Relaxed surfaces of Mg2Zn11 (Pm-3)

Miller indices refer to the conventional cell with roughly a = 8.4 Å. A slab's termination, or an adsorbate's site, needn't be the most stable one. Unless it was free, the lattice is the bulk crystal's, which may come from another functional.

A (111) slab with H added as an adsorbate (1 H, 12 Mg and 66 Zn atoms), relaxed in RPBE with the first 51 atoms held:
79
Lattice="12.2328 0 0 6.1164 10.5939 0 0 0 23.5327" pbc="T T F"
Zn 12.877 1.473 5.758
Zn 7.069 9.299 5.758
Zn 16.752 10.416 5.758
Zn 12.395 4.04 6.35
Zn 9.535 8.433 6.35
Zn 14.769 8.714 6.35
Mg 7.98 1.113 6.569
Mg 3.09 3.127 6.569
Zn 10.811 6.138 6.629
Zn 13.744 6.293 6.629
Mg 7.279 6.355 6.569
Zn 12.144 8.756 6.629
Zn 6.116 3.531 6.843
Zn 5.191 0.828 7.082
Zn 8.92 4.081 7.082
Zn 4.238 5.685 7.082
Zn 2.644 0.316 7.202
Zn 10.637 2.132 7.202
Zn 5.068 8.146 7.202
Zn 0 0 7.977
Zn 13.165 2.417 8.53
Zn 7.743 8.578 8.53
Zn 15.79 10.193 8.53
Zn 12.233 7.063 8.765
Zn 14.357 4.678 8.865
Zn 9.105 6.415 8.865
Zn 13.235 10.095 8.865
Zn 6.141 1.956 9.342
Zn 4.74 4.298 9.342
Zn 7.468 4.34 9.342
Zn 3.459 1.946 9.401
Zn 8.818 2.023 9.401
Mg 11.009 4.239 9.413
Zn 6.072 6.625 9.401
Mg 15.29 7.415 9.413
Mg 10.4 9.534 9.413
Zn 1.62 0.188 10.095
Zn 11.26 1.309 10.095
Zn 5.47 9.097 10.095
Zn 13.206 5.754 10.937
Zn 10.613 6.874 10.937
Zn 12.879 8.56 10.937
Zn 6.161 0.437 11.631
Mg 13.457 2.823 11.62
Zn 3.415 5.04 11.631
Zn 8.774 5.117 11.631
Mg 7.95 8.122 11.62
Mg 15.292 10.242 11.62
Zn 4.764 2.723 11.691
Zn 7.493 2.765 11.691
Zn 6.092 5.106 11.691
Zn 5.096 7.524 12.109
Zn 3.129 0.662 12.239
Zn 10.111 2.406 12.161
Zn 6.102 10.569 12.273
Zn 11.297 4.671 12.531
Zn 14.796 7.454 12.487
Zn 10.612 9.083 12.525
Zn 12.226 7.075 13.086
Zn 13.296 9.479 13.66
Zn 13.833 4.914 13.836
Zn 9.584 6.778 13.857
Zn 7.972 1.352 13.958
Zn 3.343 2.971 13.967
Zn 7.03 6.247 13.962
Zn 6.104 3.502 14.19
Zn 8.584 9.211 14.345
Zn 10.697 0.794 14.379
Zn 1.359 1.009 14.403
Zn 6.02 8.837 14.396
Mg 9.105 3.945 14.456
Mg 4.251 5.979 14.458
Mg 4.996 0.634 14.587
Zn 12.006 3.06 14.708
Zn 15.703 9.015 14.738
Zn 11.582 5.598 15.335
Zn 13.873 7.211 15.263
Zn 11.358 8.3 15.315
H 10.977 9.75 16.04

A (111) slab with H added as an adsorbate (1 H, 12 Mg and 66 Zn atoms), relaxed in RPBE with the first 51 atoms held:
79
Lattice="12.2328 0 0 6.1164 10.5939 0 0 0 23.5327" pbc="T T F"
Zn 12.877 1.473 5.758
Zn 7.069 9.299 5.758
Zn 16.752 10.416 5.758
Zn 12.395 4.04 6.35
Zn 9.535 8.433 6.35
Zn 14.769 8.714 6.35
Mg 7.98 1.113 6.569
Mg 3.09 3.127 6.569
Zn 10.811 6.138 6.629
Zn 13.744 6.293 6.629
Mg 7.279 6.355 6.569
Zn 12.144 8.756 6.629
Zn 6.116 3.531 6.843
Zn 5.191 0.828 7.082
Zn 8.92 4.081 7.082
Zn 4.238 5.685 7.082
Zn 2.644 0.316 7.202
Zn 10.637 2.132 7.202
Zn 5.068 8.146 7.202
Zn 0 0 7.977
Zn 13.165 2.417 8.53
Zn 7.743 8.578 8.53
Zn 15.79 10.193 8.53
Zn 12.233 7.063 8.765
Zn 14.357 4.678 8.865
Zn 9.105 6.415 8.865
Zn 13.235 10.095 8.865
Zn 6.141 1.956 9.342
Zn 4.74 4.298 9.342
Zn 7.468 4.34 9.342
Zn 3.459 1.946 9.401
Zn 8.818 2.023 9.401
Mg 11.009 4.239 9.413
Zn 6.072 6.625 9.401
Mg 15.29 7.415 9.413
Mg 10.4 9.534 9.413
Zn 1.62 0.188 10.095
Zn 11.26 1.309 10.095
Zn 5.47 9.097 10.095
Zn 13.206 5.754 10.937
Zn 10.613 6.874 10.937
Zn 12.879 8.56 10.937
Zn 6.161 0.437 11.631
Mg 13.457 2.823 11.62
Zn 3.415 5.04 11.631
Zn 8.774 5.117 11.631
Mg 7.95 8.122 11.62
Mg 15.292 10.242 11.62
Zn 4.764 2.723 11.691
Zn 7.493 2.765 11.691
Zn 6.092 5.106 11.691
Zn 3.116 0.646 12.172
Zn 10.123 2.382 12.17
Zn 5.126 7.602 12.248
Zn 0.028 0.046 12.252
Zn 11.317 4.643 12.524
Zn 10.591 9.075 12.502
Zn 14.799 7.443 12.561
Zn 12.241 7.059 13.071
Zn 13.23 9.506 13.692
Zn 13.855 4.96 13.848
Zn 9.617 6.716 13.819
Zn 7.079 6.264 13.945
Zn 8.029 1.337 13.975
Zn 3.252 2.91 13.953
Zn 6.179 3.439 14.187
Mg 4.337 5.714 14.341
Zn 10.763 0.814 14.439
Zn 1.426 0.877 14.433
Zn 6.212 8.975 14.397
Mg 4.942 0.68 14.479
Mg 9.182 3.907 14.475
Zn 15.794 9.02 14.623
Zn 12.149 3.031 14.709
Zn 8.805 9.173 14.724
Zn 11.584 5.569 15.311
Zn 13.698 7.238 15.34
Zn 11.253 8.378 15.285
H 15.093 7.977 15.975

A (111) slab with H added as an adsorbate (1 H, 12 Mg and 66 Zn atoms), relaxed in RPBE with the first 51 atoms held:
79
Lattice="12.2328 0 0 6.1164 10.5939 0 0 0 23.5327" pbc="T T F"
Zn 12.877 1.473 5.758
Zn 7.069 9.299 5.758
Zn 16.752 10.416 5.758
Zn 12.395 4.04 6.35
Zn 9.535 8.433 6.35
Zn 14.769 8.714 6.35
Mg 7.98 1.113 6.569
Mg 3.09 3.127 6.569
Zn 10.811 6.138 6.629
Zn 13.744 6.293 6.629
Mg 7.279 6.355 6.569
Zn 12.144 8.756 6.629
Zn 6.116 3.531 6.843
Zn 5.191 0.828 7.082
Zn 8.92 4.081 7.082
Zn 4.238 5.685 7.082
Zn 2.644 0.316 7.202
Zn 10.637 2.132 7.202
Zn 5.068 8.146 7.202
Zn 0 0 7.977
Zn 13.165 2.417 8.53
Zn 7.743 8.578 8.53
Zn 15.79 10.193 8.53
Zn 12.233 7.063 8.765
Zn 14.357 4.678 8.865
Zn 9.105 6.415 8.865
Zn 13.235 10.095 8.865
Zn 6.141 1.956 9.342
Zn 4.74 4.298 9.342
Zn 7.468 4.34 9.342
Zn 3.459 1.946 9.401
Zn 8.818 2.023 9.401
Mg 11.009 4.239 9.413
Zn 6.072 6.625 9.401
Mg 15.29 7.415 9.413
Mg 10.4 9.534 9.413
Zn 1.62 0.188 10.095
Zn 11.26 1.309 10.095
Zn 5.47 9.097 10.095
Zn 13.206 5.754 10.937
Zn 10.613 6.874 10.937
Zn 12.879 8.56 10.937
Zn 6.161 0.437 11.631
Mg 13.457 2.823 11.62
Zn 3.415 5.04 11.631
Zn 8.774 5.117 11.631
Mg 7.95 8.122 11.62
Mg 15.292 10.242 11.62
Zn 4.764 2.723 11.691
Zn 7.493 2.765 11.691
Zn 6.092 5.106 11.691
Zn 3.101 0.651 12.206
Zn 10.119 2.36 12.206
Zn 5.13 7.583 12.206
Zn 0 0 12.254
Zn 11.297 4.634 12.462
Zn 14.804 7.467 12.462
Zn 10.597 9.087 12.462
Zn 12.233 7.063 13.051
Zn 13.822 4.938 13.792
Zn 9.598 6.748 13.792
Zn 13.278 9.501 13.792
Zn 8.016 1.365 13.947
Zn 3.291 2.969 13.947
Zn 7.043 6.26 13.947
Zn 6.116 3.531 14.183
Zn 10.752 0.77 14.417
Zn 1.408 0.897 14.417
Zn 6.19 8.926 14.417
Mg 4.977 0.723 14.46
Mg 9.118 3.949 14.46
Mg 4.254 5.922 14.46
Zn 12.109 3.011 14.723
Zn 15.804 8.981 14.723
Zn 8.786 9.196 14.723
Zn 11.548 5.526 15.228
Zn 13.906 7.238 15.228
Zn 11.245 8.424 15.228
H 12.233 7.063 16.173

A (111) slab (12 Mg and 66 Zn atoms), relaxed in RPBE with the first 51 atoms held:
78
Lattice="12.2328 0 0 6.1164 10.5939 0 0 0 23.5327" pbc="T T F"
Zn 12.877 1.473 5.758
Zn 7.069 9.299 5.758
Zn 16.752 10.416 5.758
Zn 12.395 4.04 6.35
Zn 9.535 8.433 6.35
Zn 14.769 8.714 6.35
Mg 7.98 1.113 6.569
Mg 3.09 3.127 6.569
Zn 10.811 6.138 6.629
Zn 13.744 6.293 6.629
Mg 7.279 6.355 6.569
Zn 12.144 8.756 6.629
Zn 6.116 3.531 6.843
Zn 5.191 0.828 7.082
Zn 8.92 4.081 7.082
Zn 4.238 5.685 7.082
Zn 2.644 0.316 7.202
Zn 10.637 2.132 7.202
Zn 5.068 8.146 7.202
Zn 0 0 7.977
Zn 13.165 2.417 8.53
Zn 7.743 8.578 8.53
Zn 15.79 10.193 8.53
Zn 12.233 7.063 8.765
Zn 14.357 4.678 8.865
Zn 9.105 6.415 8.865
Zn 13.235 10.095 8.865
Zn 6.141 1.956 9.342
Zn 4.74 4.298 9.342
Zn 7.468 4.34 9.342
Zn 3.459 1.946 9.401
Zn 8.818 2.023 9.401
Mg 11.009 4.239 9.413
Zn 6.072 6.625 9.401
Mg 15.29 7.415 9.413
Mg 10.4 9.534 9.413
Zn 1.62 0.188 10.095
Zn 11.26 1.309 10.095
Zn 5.47 9.097 10.095
Zn 13.206 5.754 10.937
Zn 10.613 6.874 10.937
Zn 12.879 8.56 10.937
Zn 6.161 0.437 11.631
Mg 13.457 2.823 11.62
Zn 3.415 5.04 11.631
Zn 8.774 5.117 11.631
Mg 7.95 8.122 11.62
Mg 15.292 10.242 11.62
Zn 4.764 2.723 11.691
Zn 7.493 2.765 11.691
Zn 6.092 5.106 11.691
Zn 3.124 0.646 12.167
Zn 10.11 2.386 12.162
Zn 5.111 7.564 12.163
Zn 12.23 -0.001 12.267
Zn 11.301 4.644 12.506
Zn 14.793 7.465 12.506
Zn 10.603 9.079 12.503
Zn 12.231 7.062 13.052
Zn 13.831 4.936 13.821
Zn 9.59 6.739 13.82
Zn 13.272 9.51 13.817
Zn 3.307 2.981 13.95
Zn 7.997 1.373 13.952
Zn 7.042 6.241 13.953
Zn 6.115 3.53 14.187
Zn 10.722 0.776 14.403
Zn 1.418 0.92 14.403
Zn 6.191 8.901 14.404
Mg 4.948 0.709 14.463
Mg 9.141 3.932 14.461
Mg 4.254 5.955 14.464
Zn 12.076 3.026 14.693
Zn 15.801 8.952 14.695
Zn 8.804 9.214 14.679
Zn 11.592 5.592 15.276
Zn 13.825 7.245 15.274
Zn 11.273 8.354 15.272

A (111) slab with CO added as an adsorbate (1 C, 12 Mg, 1 O and 66 Zn atoms), relaxed in RPBE with the first 51 atoms held:
80
Lattice="12.2328 0 0 6.1164 10.5939 0 0 0 23.5327" pbc="T T F"
Zn 12.877 1.473 5.758
Zn 7.069 9.299 5.758
Zn 16.752 10.416 5.758
Zn 12.395 4.04 6.35
Zn 9.535 8.433 6.35
Zn 14.769 8.714 6.35
Mg 7.98 1.113 6.569
Mg 3.09 3.127 6.569
Zn 10.811 6.138 6.629
Zn 13.744 6.293 6.629
Mg 7.279 6.355 6.569
Zn 12.144 8.756 6.629
Zn 6.116 3.531 6.843
Zn 5.191 0.828 7.082
Zn 8.92 4.081 7.082
Zn 4.238 5.685 7.082
Zn 2.644 0.316 7.202
Zn 10.637 2.132 7.202
Zn 5.068 8.146 7.202
Zn 0 0 7.977
Zn 13.165 2.417 8.53
Zn 7.743 8.578 8.53
Zn 15.79 10.193 8.53
Zn 12.233 7.063 8.765
Zn 14.357 4.678 8.865
Zn 9.105 6.415 8.865
Zn 13.235 10.095 8.865
Zn 6.141 1.956 9.342
Zn 4.74 4.298 9.342
Zn 7.468 4.34 9.342
Zn 3.459 1.946 9.401
Zn 8.818 2.023 9.401
Mg 11.009 4.239 9.413
Zn 6.072 6.625 9.401
Mg 15.29 7.415 9.413
Mg 10.4 9.534 9.413
Zn 1.62 0.188 10.095
Zn 11.26 1.309 10.095
Zn 5.47 9.097 10.095
Zn 13.206 5.754 10.937
Zn 10.613 6.874 10.937
Zn 12.879 8.56 10.937
Zn 6.161 0.437 11.631
Mg 13.457 2.823 11.62
Zn 3.415 5.04 11.631
Zn 8.774 5.117 11.631
Mg 7.95 8.122 11.62
Mg 15.292 10.242 11.62
Zn 4.764 2.723 11.691
Zn 7.493 2.765 11.691
Zn 6.092 5.106 11.691
Zn 3.131 0.644 12.161
Zn 10.111 2.39 12.184
Zn 5.124 7.57 12.173
Zn 12.232 0.005 12.265
Zn 11.298 4.649 12.547
Zn 14.805 7.468 12.502
Zn 10.604 9.075 12.512
Zn 12.245 7.071 13.044
Zn 13.857 4.955 13.799
Zn 9.612 6.73 13.82
Zn 13.28 9.505 13.807
Zn 8.001 1.359 13.928
Zn 7.063 6.235 13.943
Zn 3.293 2.965 13.953
Zn 6.097 3.517 14.158
Zn 10.749 0.792 14.411
Zn 1.44 0.895 14.4
Zn 6.214 8.914 14.405
Mg 4.958 0.703 14.463
Mg 9.145 3.936 14.512
Mg 4.271 5.955 14.46
Zn 12.148 3.027 14.691
Zn 15.821 8.968 14.683
Zn 8.826 9.199 14.704
Zn 11.661 5.618 15.28
Zn 13.86 7.261 15.275
Zn 11.295 8.355 15.281
C 9.063 3.84 16.785
O 8.999 3.757 17.926

A (111) slab with CO added as an adsorbate (1 C, 12 Mg, 1 O and 66 Zn atoms), relaxed in RPBE with the first 51 atoms held:
80
Lattice="12.2328 0 0 6.1164 10.5939 0 0 0 23.5327" pbc="T T F"
Zn 12.877 1.473 5.758
Zn 7.069 9.299 5.758
Zn 16.752 10.416 5.758
Zn 12.395 4.04 6.35
Zn 9.535 8.433 6.35
Zn 14.769 8.714 6.35
Mg 7.98 1.113 6.569
Mg 3.09 3.127 6.569
Zn 10.811 6.138 6.629
Zn 13.744 6.293 6.629
Mg 7.279 6.355 6.569
Zn 12.144 8.756 6.629
Zn 6.116 3.531 6.843
Zn 5.191 0.828 7.082
Zn 8.92 4.081 7.082
Zn 4.238 5.685 7.082
Zn 2.644 0.316 7.202
Zn 10.637 2.132 7.202
Zn 5.068 8.146 7.202
Zn 0 0 7.977
Zn 13.165 2.417 8.53
Zn 7.743 8.578 8.53
Zn 15.79 10.193 8.53
Zn 12.233 7.063 8.765
Zn 14.357 4.678 8.865
Zn 9.105 6.415 8.865
Zn 13.235 10.095 8.865
Zn 6.141 1.956 9.342
Zn 4.74 4.298 9.342
Zn 7.468 4.34 9.342
Zn 3.459 1.946 9.401
Zn 8.818 2.023 9.401
Mg 11.009 4.239 9.413
Zn 6.072 6.625 9.401
Mg 15.29 7.415 9.413
Mg 10.4 9.534 9.413
Zn 1.62 0.188 10.095
Zn 11.26 1.309 10.095
Zn 5.47 9.097 10.095
Zn 13.206 5.754 10.937
Zn 10.613 6.874 10.937
Zn 12.879 8.56 10.937
Zn 6.161 0.437 11.631
Mg 13.457 2.823 11.62
Zn 3.415 5.04 11.631
Zn 8.774 5.117 11.631
Mg 7.95 8.122 11.62
Mg 15.292 10.242 11.62
Zn 4.764 2.723 11.691
Zn 7.493 2.765 11.691
Zn 6.092 5.106 11.691
Zn 3.132 0.663 12.144
Zn 10.098 2.386 12.15
Zn 5.115 7.562 12.142
Zn 12.229 0.007 12.252
Zn 14.8 7.462 12.426
Zn 11.299 4.642 12.478
Zn 10.611 9.09 12.477
Zn 12.231 7.067 13.146
Zn 9.613 6.74 13.705
Zn 13.83 4.926 13.838
Zn 8.007 1.369 13.943
Zn 3.293 2.987 13.943
Zn 7.073 6.254 13.95
Zn 13.291 9.509 13.862
Zn 6.135 3.55 14.174
Mg 4.976 0.788 14.42
Zn 10.726 0.788 14.372
Zn 1.438 0.923 14.367
Mg 9.123 3.929 14.441
Mg 4.307 5.935 14.431
Zn 6.187 8.892 14.373
Zn 15.848 8.987 14.64
Zn 8.756 9.202 14.568
Zn 12.09 2.982 14.67
Zn 14.019 7.227 15.128
Zn 11.549 5.484 15.249
Zn 11.212 8.539 15.234
C 11.266 7.114 16.802
O 11.161 7.019 17.968

A (111) slab with CO added as an adsorbate (1 C, 12 Mg, 1 O and 66 Zn atoms), relaxed in RPBE with the first 51 atoms held:
80
Lattice="12.2328 0 0 6.1164 10.5939 0 0 0 23.5327" pbc="T T F"
Zn 12.877 1.473 5.758
Zn 7.069 9.299 5.758
Zn 16.752 10.416 5.758
Zn 12.395 4.04 6.35
Zn 9.535 8.433 6.35
Zn 14.769 8.714 6.35
Mg 7.98 1.113 6.569
Mg 3.09 3.127 6.569
Zn 10.811 6.138 6.629
Zn 13.744 6.293 6.629
Mg 7.279 6.355 6.569
Zn 12.144 8.756 6.629
Zn 6.116 3.531 6.843
Zn 5.191 0.828 7.082
Zn 8.92 4.081 7.082
Zn 4.238 5.685 7.082
Zn 2.644 0.316 7.202
Zn 10.637 2.132 7.202
Zn 5.068 8.146 7.202
Zn 0 0 7.977
Zn 13.165 2.417 8.53
Zn 7.743 8.578 8.53
Zn 15.79 10.193 8.53
Zn 12.233 7.063 8.765
Zn 14.357 4.678 8.865
Zn 9.105 6.415 8.865
Zn 13.235 10.095 8.865
Zn 6.141 1.956 9.342
Zn 4.74 4.298 9.342
Zn 7.468 4.34 9.342
Zn 3.459 1.946 9.401
Zn 8.818 2.023 9.401
Mg 11.009 4.239 9.413
Zn 6.072 6.625 9.401
Mg 15.29 7.415 9.413
Mg 10.4 9.534 9.413
Zn 1.62 0.188 10.095
Zn 11.26 1.309 10.095
Zn 5.47 9.097 10.095
Zn 13.206 5.754 10.937
Zn 10.613 6.874 10.937
Zn 12.879 8.56 10.937
Zn 6.161 0.437 11.631
Mg 13.457 2.823 11.62
Zn 3.415 5.04 11.631
Zn 8.774 5.117 11.631
Mg 7.95 8.122 11.62
Mg 15.292 10.242 11.62
Zn 4.764 2.723 11.691
Zn 7.493 2.765 11.691
Zn 6.092 5.106 11.691
Zn 3.196 0.63 12.018
Zn 10.085 2.443 12.016
Zn 5.089 7.516 12.032
Zn 14.789 7.469 12.409
Zn 10.611 9.061 12.408
Zn 11.308 4.662 12.456
Zn 12.243 7.088 13.236
Zn 13.809 4.896 13.868
Zn 7.525 1.452 13.983
Zn 3.601 3.365 14.006
Zn 7.231 5.817 13.961
Zn 9.567 6.826 13.954
Zn 13.372 9.522 13.963
Zn 1.998 1.507 14.345
Zn 11.909 2.776 14.333
Zn 6.119 3.55 14.268
Zn 9.921 0.962 14.356
Mg 9.121 3.781 14.421
Zn 6.445 8.132 14.359
Zn 16.112 8.911 14.377
Zn 8.717 9.491 14.389
Mg 4.828 0.823 14.451
Mg 4.412 6.023 14.461
Zn 12.234 0.01 14.583
Zn 11.471 5.367 15.123
Zn 14.123 7.258 15.165
Zn 11.161 8.634 15.155
C 11.917 5.656 17.068
O 12.036 5.649 18.217
